Relaxed surfaces of Zr (Cmcm)

Miller indices refer to the conventional cell with roughly a = 3.1 Å, b = 12.0 Å, c = 5.0 Å. A slab's termination, or an adsorbate's site, needn't be the most stable one. Unless it was free, the lattice is the bulk crystal's, which may come from another functional.

A (111) slab (Zr24), relaxed in r2SCAN:
24
Lattice="5.901 0 0 0.8461 6.0527 0 0 0 28.9813" pbc="T T F"
Zr 5.712 1.238 7.546
Zr 2.689 2.438 7.956
Zr 5.722 4.121 8.252
Zr 2.714 5.523 8.468
Zr 3.978 0.616 10.136
Zr 1.016 1.973 10.413
Zr 3.995 3.543 10.73
Zr 1.06 4.881 11.069
Zr 2.291 0.004 12.73
Zr 5.245 1.367 13.022
Zr 2.32 2.926 13.352
Zr 5.274 4.296 13.66
Zr 1.451 5.456 15.321
Zr 3.559 0.774 15.629
Zr 0.634 2.332 15.959
Zr 3.588 3.696 16.251
Zr 5.666 4.871 17.912
Zr 1.884 0.156 18.251
Zr 4.863 1.727 18.568
Zr 1.902 3.083 18.846
Zr 4.011 4.229 20.513
Zr 1.003 5.631 20.729
Zr 3.19 1.261 21.026
Zr 6.068 2.461 21.436

A (131) slab (Zr28), relaxed in r2SCAN:
28
Lattice="5.901 0 0 2.5383 7.1329 0 0 0 29.5678" pbc="T T F"
Zr 7.475 5.696 7.803
Zr 5.758 1.718 8.025
Zr 4.419 6.869 8.357
Zr 2.712 2.815 8.871
Zr 5.687 4.172 9.646
Zr 3.995 0.208 10.25
Zr 2.746 5.313 10.548
Zr 1.075 1.435 11.011
Zr 4.019 2.711 11.919
Zr 4.839 5.895 12.459
Zr 6.951 3.895 12.7
Zr 7.795 7.053 13.249
Zr 2.322 1.235 14.132
Zr 3.147 4.386 14.646
Zr 5.27 2.391 14.922
Zr 6.096 5.542 15.436
Zr 3.161 6.857 16.318
Zr 1.466 2.882 16.868
Zr 3.578 0.883 17.109
Zr 4.399 4.066 17.649
Zr 7.342 5.342 18.557
Zr 5.672 1.464 19.02
Zr 4.423 6.57 19.318
Zr 2.731 2.605 19.921
Zr 5.706 3.962 20.697
Zr 6.537 7.041 21.211
Zr 2.66 5.059 21.542
Zr 0.942 1.082 21.765

A (041) slab (Zr24), relaxed in r2SCAN:
24
Lattice="3.16 0 0 -1.58 11.5844 0 0 0 27.7996" pbc="T T F"
Zr 1.679 10.047 7.5
Zr 1.694 1.222 7.627
Zr 0.123 4.07 7.659
Zr 1.716 6.995 7.728
Zr 0.104 8.848 9.854
Zr 0.12 0.073 10.048
Zr 1.705 2.929 10.126
Zr 0.138 5.79 10.056
Zr 0.124 4.452 12.619
Zr 1.706 7.357 12.603
Zr 0.126 10.293 12.601
Zr 0.126 1.525 12.722
Zr 1.704 3.008 15.094
Zr 0.129 5.866 15.104
Zr 0.12 8.792 15.141
Zr 0.122 0.012 15.263
Zr 1.701 7.306 17.641
Zr 1.708 1.592 17.748
Zr 0.121 4.443 17.707
Zr 0.103 10.12 17.931
Zr 0.127 0.384 20.055
Zr 0.112 6.179 20.116
Zr 1.698 3.306 20.166
Zr 1.678 8.892 20.266

A (132) slab (Zr28), relaxed in r2SCAN:
28
Lattice="7.5711 0 0 3.6144 7.0087 0 0 0 26.1898" pbc="T T F"
Zr 5.753 6.981 7.615
Zr 5.769 3.498 7.939
Zr 5.634 0.021 8.068
Zr 9.269 3.728 8.102
Zr 7.88 1.515 9.379
Zr 3.891 5.264 9.513
Zr 3.626 1.852 9.625
Zr 7.195 5.601 9.804
Zr 5.907 3.199 11.019
Zr 9.473 6.937 11.316
Zr 9.303 3.605 11.397
Zr 1.611 0.325 11.685
Zr 3.996 4.907 12.81
Zr 3.906 1.672 13.052
Zr 7.279 5.337 13.137
Zr 7.189 2.102 13.38
Zr 9.575 6.683 14.505
Zr 1.882 3.404 14.793
Zr 1.712 0.072 14.874
Zr 5.278 3.81 15.171
Zr 3.991 1.408 16.386
Zr 7.559 5.157 16.565
Zr 7.294 1.744 16.677
Zr 3.305 5.494 16.811
Zr 1.917 3.28 18.088
Zr 5.551 6.988 18.122
Zr 5.417 3.511 18.251
Zr 5.432 0.027 18.575

A (150) slab (Zr28), relaxed in r2SCAN:
28
Lattice="4.9836 0 0 0 9.8622 0 0 0 27.0226" pbc="T T F"
Zr 3.738 6.489 7.618
Zr 1.246 8.776 7.863
Zr 1.246 3.545 8.101
Zr 3.738 1.268 8.171
Zr 3.738 4.17 9.484
Zr 1.246 6.26 9.519
Zr 3.738 8.572 9.827
Zr 1.246 0.89 9.999
Zr 3.738 1.725 11.355
Zr 1.246 3.854 11.513
Zr 3.738 6.051 11.791
Zr 1.246 8.148 11.899
Zr 3.738 8.99 13.151
Zr 1.246 1.25 13.315
Zr 3.738 3.549 13.708
Zr 1.246 5.672 13.871
Zr 3.738 6.513 15.124
Zr 1.246 8.611 15.232
Zr 3.738 0.946 15.51
Zr 1.246 3.074 15.667
Zr 3.738 3.91 17.024
Zr 1.246 6.09 17.195
Zr 1.246 0.629 17.538
Zr 3.738 8.402 17.503
Zr 3.738 1.255 18.922
Zr 1.246 3.532 18.851
Zr 3.738 5.886 19.16
Zr 1.246 8.173 19.404

A (130) slab (Zr24), relaxed in r2SCAN:
24
Lattice="4.9836 0 0 0 7.5711 0 0 0 28.273" pbc="T T F"
Zr 1.246 2.353 7.574
Zr 3.738 0.288 8.009
Zr 1.246 5.501 8.163
Zr 3.738 3.514 8.432
Zr 1.246 0.299 9.93
Zr 3.738 5.884 10.308
Zr 1.246 3.689 10.555
Zr 3.738 1.595 10.908
Zr 1.246 5.986 12.46
Zr 3.738 3.897 12.793
Zr 1.246 1.68 13.011
Zr 3.738 7.181 13.366
Zr 1.246 4.005 14.907
Zr 3.738 1.934 15.262
Zr 1.246 7.288 15.48
Zr 3.738 5.2 15.813
Zr 1.246 2.019 17.365
Zr 3.738 7.496 17.718
Zr 1.246 5.301 17.965
Zr 3.738 3.315 18.343
Zr 1.246 0.1 19.841
Zr 3.738 5.685 20.11
Zr 1.246 3.327 20.264
Zr 3.738 1.262 20.699

A (112) slab (Zr28), relaxed in r2SCAN:
28
Lattice="6.1115 0 0 -1.6339 7.8809 0 0 0 27.8075" pbc="T T F"
Zr 2.808 0.332 7.789
Zr 5.78 1.091 8.12
Zr 0.203 5.219 8.242
Zr 3.08 6.017 8.75
Zr 1.904 2.793 9.463
Zr 4.899 3.462 9.914
Zr -0.427 7.618 10.223
Zr 4.055 0.452 10.641
Zr 1.251 5.136 11.324
Zr 4.115 5.768 11.837
Zr 0.271 2.119 12.097
Zr 3.192 2.749 12.558
Zr 0.44 7.499 13.33
Zr 4.967 0.246 13.799
Zr -0.489 4.484 14.009
Zr 2.404 5.111 14.477
Zr 1.286 1.98 15.25
Zr 4.207 2.61 15.71
Zr -1.272 6.842 15.97
Zr 1.593 7.475 16.483
Zr 0.423 4.278 17.166
Zr 3.27 4.993 17.585
Zr 5.69 1.267 17.894
Zr 2.574 1.937 18.345
Zr -0.236 6.594 19.058
Zr 2.641 7.392 19.565
Zr 4.809 3.639 19.687
Zr 1.67 4.398 20.018

A (171) slab (Zr48), relaxed in r2SCAN:
48
Lattice="5.901 0 0 0.0217 11.0499 0 0 0 31.2576" pbc="T T F"
Zr 3.8 5.96 7.77
Zr 2.678 8.897 7.933
Zr 0.68 0.069 8.135
Zr 5.379 3.235 8.052
Zr 0.88 6.313 8.435
Zr 3.676 0.684 9.208
Zr 2.403 3.742 9.209
Zr 5.18 8.652 9.465
Zr 5.191 4.8 10.465
Zr 0.582 1.708 10.586
Zr 2.949 6.828 10.573
Zr 1.889 9.755 10.664
Zr 3.547 2.358 11.737
Zr 4.852 10.446 12.02
Zr 0.249 7.398 12.154
Zr 1.574 4.446 12.316
Zr 1.887 0.145 13.251
Zr 3.166 8.159 13.422
Zr 4.471 5.091 13.543
Zr 5.718 2.14 13.751
Zr 0.202 8.928 14.664
Zr 2.768 2.855 14.942
Zr 1.485 5.935 14.909
Zr 4.04 10.907 15.195
Zr 4.421 6.681 16.062
Zr 1.053 0.603 16.349
Zr 5.671 3.683 16.316
Zr 2.358 8.66 16.594
Zr 2.721 4.398 17.506
Zr 3.968 1.447 17.715
Zr 5.295 9.429 17.836
Zr 0.651 6.393 18.006
Zr 0.965 2.092 18.942
Zr 2.311 10.19 19.104
Zr 3.609 7.142 19.238
Zr 4.893 4.18 19.52
Zr 0.671 7.833 20.594
Zr 1.957 4.83 20.671
Zr 5.512 10.76 20.684
Zr 3.248 1.738 20.793
Zr 3.28 8.936 21.792
Zr 0.135 2.796 22.048
Zr 4.763 5.854 22.05
Zr 1.658 0.225 22.823
Zr 1.858 6.47 23.123
Zr 3.06 3.303 23.206
Zr 5.783 8.691 23.325
Zr 4.639 0.578 23.487

A (152) slab (Zr28), relaxed in r2SCAN:
28
Lattice="7.8858 0 0 1.8832 7.8251 0 0 0 24.5759" pbc="T T F"
Zr 4.93 1.384 7.56
Zr 7.034 3.622 7.824
Zr 2.089 0.681 8.147
Zr 1.519 6.163 8.127
Zr 4.171 4.19 8.855
Zr 6.427 6.608 9.102
Zr 7.112 0.994 9.473
Zr 1.453 3.383 9.59
Zr 3.97 1.45 10.542
Zr 3.488 6.869 10.486
Zr 6.357 3.735 10.896
Zr 8.628 6.027 11.085
Zr 1.071 1.804 12.002
Zr 3.368 4.093 12.131
Zr 5.768 6.436 12.445
Zr 6.181 0.9 12.574
Zr 8.393 4.503 13.491
Zr 2.778 6.794 13.68
Zr 3.282 1.254 14.033
Zr 5.647 3.661 14.09
Zr 7.683 7.146 14.986
Zr 8.026 1.71 15.102
Zr 2.709 3.921 15.474
Zr 4.965 6.34 15.721
Zr 5.163 2.024 16.429
Zr 7.617 4.366 16.449
Zr 2.102 6.908 16.752
Zr 2.322 1.32 17.016
